Relaxed structures: Fm-3m K2Pt(111) on P63mc BeO(0001)A

1 cell of K2Pt(111) on 4 of BeO(0001)A, with [1-10] along [11-20]; the film is strained by +1.5% and +1.5% in the plane and −1.3% along its normal. The learned potential PET-MAD placed the film on the substrate, for up to three pairs of terminations. DFT then relaxed up to 6 Å on each side of the interface, with the rest of the substrate held and the rest of the film rigid, and the same atoms of each slab alone.

The interface (36 Be, 12 K, 36 O and 6 Pt atoms), relaxed in r2SCAN+rVV10:
90
Lattice="5.3774 0 0 -2.6887 4.657 0 0 0 57.6" pbc="T T F"
Be -1.344 2.332 7.132
O 4.033 0.873 7.697
O -0.081 3.062 7.698
O 2.77 3.061 7.697
O 1.344 0.78 7.854
Be 1.344 3.884 8.088
Be 2.596 1.503 8.348
Be -1.345 3.991 8.348
Be 0.093 1.503 8.351
O 1.343 3.883 9.837
O -0.001 1.554 9.962
O 2.688 1.554 9.961
O -1.346 3.882 9.961
Be 1.344 0.777 10.495
Be 4.032 0.769 10.46
Be 0.007 3.111 10.46
Be 2.68 3.111 10.46
O 1.344 0.776 12.111
O 4.033 0.776 12.111
O 0 3.105 12.111
O 2.689 3.105 12.111
Be 0 1.552 12.644
Be 2.689 1.552 12.644
Be -1.344 3.881 12.644
Be 1.344 3.881 12.644
O 0 1.552 14.294
O 2.689 1.552 14.294
O -1.344 3.881 14.294
O 1.344 3.881 14.294
Be 1.344 0.776 14.827
Be 4.033 0.776 14.827
Be 0 3.105 14.827
Be 2.689 3.105 14.827
O 1.344 0.776 16.477
O 4.033 0.776 16.477
O 0 3.105 16.477
O 2.689 3.105 16.477
Be 0 1.552 17.01
Be 2.689 1.552 17.01
Be -1.344 3.881 17.01
Be 1.344 3.881 17.01
O 0 1.552 18.66
O 2.689 1.552 18.66
O -1.344 3.881 18.66
O 1.344 3.881 18.66
Be 1.344 0.776 19.193
Be 4.033 0.776 19.193
Be 0 3.105 19.193
Be 2.689 3.105 19.193
O 1.344 0.776 20.843
O 4.033 0.776 20.843
O 0 3.105 20.843
O 2.689 3.105 20.843
Be 0 1.552 21.376
Be 2.689 1.552 21.376
Be -1.344 3.881 21.376
Be 1.344 3.881 21.376
O 0.01 1.546 23.023
O 2.678 1.546 23.022
O -1.345 3.892 23.022
O 1.344 3.881 22.999
Be 1.344 0.776 23.509
Be 4.032 0.746 23.583
Be 0.026 3.12 23.583
Be 2.662 3.119 23.583
O 4.032 0.824 25.176
O -0.042 3.081 25.176
O 2.729 3.081 25.176
O 1.344 0.776 25.344
Be -0.061 1.587 25.507
Be 2.749 1.588 25.511
Be -1.345 3.811 25.51
K 1.34 3.882 27.221
Pt 4.024 2.33 27.959
K 1.335 0.779 29.054
K 4.017 2.338 31.238
Pt 1.327 0.787 32.26
K 1.327 3.891 33.31
K 1.327 0.787 35.482
Pt 1.327 3.891 36.532
K 4.016 2.339 37.583
K 1.327 3.891 39.754
Pt 4.016 2.339 40.805
K 1.327 0.787 41.855
K 4.016 2.339 44.027
Pt 1.327 0.787 45.078
K 1.326 3.893 46.107
K 1.336 0.799 48.267
Pt 1.33 3.902 49.309
K -1.356 2.352 50.402

The strained slab of Fm-3m K2Pt(111) alone (12 K and 6 Pt atoms), relaxed in r2SCAN+rVV10:
18
Lattice="5.3774 0 0 -2.6887 4.657 0 0 0 38.4" pbc="T T F"
K 1.317 3.899 7.496
Pt 4.004 2.346 8.518
K 1.317 0.794 9.606
K 4.005 2.346 11.749
Pt 1.315 0.794 12.793
K 1.314 3.899 13.844
K 1.314 0.794 16.015
Pt 1.315 3.898 17.066
K 4.003 2.346 18.116
K 1.314 3.899 20.288
Pt 4.003 2.346 21.338
K 1.314 0.794 22.389
K 4.003 2.346 24.56
Pt 1.315 0.794 25.611
K 1.313 3.9 26.641
K 1.323 0.807 28.8
Pt 1.317 3.909 29.843
K 4.009 2.359 30.936

The interface (36 Be, 12 K, 36 O and 6 Pt atoms), relaxed in r2SCAN+rVV10:
90
Lattice="5.3774 0 0 -2.6887 4.657 0 0 0 60.48" pbc="T T F"
O 1.344 0.777 7.528
O -0.002 3.108 7.528
O 2.69 3.108 7.527
Be -1.345 3.884 7.931
Be 0.241 1.694 8.047
Be 2.448 1.693 8.045
Be 1.344 3.609 8.043
O -0.014 1.545 9.624
O 2.703 1.545 9.624
O 1.344 3.898 9.623
O -1.345 3.882 9.673
Be 1.344 0.745 10.181
Be 4.033 0.777 10.178
Be -0.028 3.122 10.181
Be 2.716 3.122 10.181
O 1.344 0.776 11.816
O 4.033 0.776 11.816
O 0 3.105 11.816
O 2.689 3.105 11.816
Be 0 1.552 12.349
Be 2.689 1.552 12.349
Be -1.344 3.881 12.349
Be 1.344 3.881 12.349
O 0 1.552 13.999
O 2.689 1.552 13.999
O -1.344 3.881 13.999
O 1.344 3.881 13.999
Be 1.344 0.776 14.532
Be 4.033 0.776 14.532
Be 0 3.105 14.532
Be 2.689 3.105 14.532
O 1.344 0.776 16.182
O 4.033 0.776 16.182
O 0 3.105 16.182
O 2.689 3.105 16.182
Be 0 1.552 16.715
Be 2.689 1.552 16.715
Be -1.344 3.881 16.715
Be 1.344 3.881 16.715
O 0 1.552 18.365
O 2.689 1.552 18.365
O -1.344 3.881 18.365
O 1.344 3.881 18.365
Be 1.344 0.776 18.898
Be 4.033 0.776 18.898
Be 0 3.105 18.898
Be 2.689 3.105 18.898
O 1.344 0.776 20.548
O 4.033 0.776 20.548
O 0 3.105 20.548
O 2.689 3.105 20.548
Be 0 1.552 21.081
Be 2.689 1.552 21.081
Be -1.344 3.881 21.081
Be 1.344 3.881 21.081
O -0.016 1.544 22.742
O 2.704 1.544 22.743
O -1.345 3.882 22.705
O 1.344 3.899 22.742
Be 1.344 0.795 23.226
Be 0.014 3.097 23.226
Be 2.673 3.096 23.226
Be 4.032 0.777 23.404
O 1.343 0.739 24.84
O -0.034 3.125 24.838
O 2.721 3.124 24.839
Be -1.345 3.882 25.011
O 4.032 0.777 25.29
Be 0.187 1.663 25.606
Be 2.499 1.663 25.607
Be 1.343 3.665 25.604
O 1.342 2.331 26.604
K 1.301 2.383 29.235
Pt 3.985 0.835 30.282
K -1.395 3.942 31.357
K 3.972 0.847 33.525
Pt -1.406 3.952 34.581
K 1.282 2.4 35.631
K -1.406 3.952 37.803
Pt 1.283 2.4 38.853
K 3.971 0.848 39.904
K 1.282 2.4 42.075
Pt 3.971 0.848 43.126
K -1.406 3.953 44.176
K 3.971 0.848 46.348
Pt -1.406 3.952 47.399
K 1.282 2.402 48.428
K -1.397 3.965 50.588
Pt 1.285 2.411 51.63
K 3.977 0.861 52.723
